Relaxed point defects in Sr3Te2Be2O3 (R32)

Each is one defect in a periodic cell, named by the atoms that it adds and removes. Nearby atoms may have rearranged, and its site needn't be the most stable one. Unless it was free, the lattice is the bulk crystal's, which may come from another functional.

Be in place of one Te atom (Be13O18Sr18Te11, charge -1, atomic moments summing to 0.3 μB), relaxed in r2SCAN:
60
Lattice="4.8547 -8.4086 0 2.4274 1.4014 11.1455 -9.7094 -8.4086 0" pbc="T T T"
Te -4.861 -11.206 1.881
Te -0.022 -11.218 1.895
Te -7.308 -7.019 1.865
Te -2.412 -6.99 1.853
Te 2.42 -6.988 1.896
Te 0.003 -2.81 1.895
Sr -4.851 -14.009 3.813
Sr -7.294 -9.818 3.827
Sr -2.426 -9.794 3.798
Sr 2.415 -9.802 3.827
Sr -4.853 -5.604 3.793
Sr -0.013 -5.602 3.815
Be -4.866 -11.214 5.547
Be -0.002 -11.203 5.532
O -8.187 -8.246 5.528
O 3.948 -7.158 5.52
Be -7.289 -7.001 5.516
Be -2.437 -6.999 5.532
Be 2.419 -7.002 5.521
Be -0.002 -2.803 5.531
O -0.633 -1.4 5.531
O -3.062 -14.008 5.574
Be -2.434 -12.605 5.611
O -0.901 -12.455 5.572
O -3.33 -11.355 5.553
O 1.527 -11.352 5.582
O -5.501 -9.812 5.594
O -0.645 -9.804 5.557
Be -4.869 -8.412 5.62
Be -0.007 -8.406 5.623
Be 4.848 -8.404 5.591
O -3.338 -8.247 5.564
O 1.521 -8.249 5.576
O -5.758 -7.158 5.56
O -0.908 -7.156 5.583
O -3.071 -5.597 5.569
O 1.786 -5.601 5.58
Be -2.435 -4.194 5.625
Be 2.429 -4.201 5.632
O -0.903 -4.051 5.583
O 3.958 -4.062 5.575
O 1.527 -2.954 5.588
Sr -2.433 -9.808 7.314
Sr -4.879 -5.604 7.325
Sr 0.005 -5.597 7.335
Sr 2.495 -9.773 7.356
Sr 4.845 -5.689 7.363
Sr 2.349 -1.352 7.368
Te -2.431 -12.589 9.24
Te -4.842 -8.406 9.245
Te -0.025 -8.416 9.242
Be 4.848 -8.397 9.213
Te -2.456 -4.22 9.236
Te 2.436 -4.193 9.236
Sr 2.533 -7.064 11.038
Sr 7.156 -7.071 11.039
Sr -0.006 -2.68 11.04
Sr -0.004 -11.214 11.14
Sr -2.424 -6.995 11.143
Sr 4.839 -2.803 11.133

Be in place of one Te atom (Be13O18Sr18Te11, charge -3, atomic moments summing to 0.3 μB), loosely relaxed in r2SCAN:
60
Lattice="4.8547 -8.4086 0 2.4274 1.4014 11.1455 -9.7094 -8.4086 0" pbc="T T T"
Te -7.298 -7.029 1.849
Te -4.849 -11.19 1.886
Te -2.412 -6.983 1.865
Te 2.419 -6.956 1.891
Te 0.036 -2.843 1.948
Te -0.073 -11.239 1.962
Sr -4.845 -14.014 3.806
Sr -7.29 -9.844 3.83
Sr -2.437 -9.77 3.797
Sr 2.422 -9.784 3.807
Sr -4.852 -5.611 3.816
Sr -0.009 -5.628 3.827
O -8.19 -8.251 5.448
O 3.943 -7.166 5.426
O -5.749 -12.472 5.544
O -3.326 -11.349 5.55
Be -4.866 -11.219 5.55
Be 0.003 -11.202 5.536
O 1.51 -8.243 5.543
Be -7.299 -7.007 5.509
Be 2.422 -7.001 5.512
Be -0.003 -2.81 5.536
O -0.637 -1.411 5.486
O -3.056 -14.006 5.55
Be -2.437 -12.603 5.621
O -0.9 -12.453 5.616
O 1.532 -11.348 5.555
O -5.498 -9.815 5.598
O -0.652 -9.805 5.563
Be -4.872 -8.417 5.634
Be -0.011 -8.407 5.629
Be 4.845 -8.41 5.593
O -3.341 -8.245 5.585
O -5.764 -7.165 5.568
O -0.915 -7.157 5.614
Be -2.444 -6.993 5.565
O -3.084 -5.595 5.594
O 1.788 -5.598 5.597
Be -2.437 -4.192 5.641
Be 2.433 -4.195 5.642
O -0.9 -4.065 5.603
O 1.526 -2.952 5.621
Sr -2.43 -9.809 7.338
Sr 2.544 -9.718 7.392
Sr 4.825 -5.785 7.381
Sr -4.915 -5.632 7.361
Sr 0.039 -5.6 7.366
Sr 2.298 -1.273 7.43
Te -0.063 -8.426 9.245
Be 4.851 -8.394 9.179
Te -2.476 -4.235 9.229
Te -2.432 -12.544 9.26
Te -4.785 -8.419 9.257
Te 2.459 -4.16 9.252
Sr 2.638 -7.154 10.927
Sr 7.065 -7.155 10.943
Sr -0.003 -2.522 10.961
Sr 0.01 -11.207 11.13
Sr -2.405 -6.98 11.136
Sr 4.83 -2.792 11.133
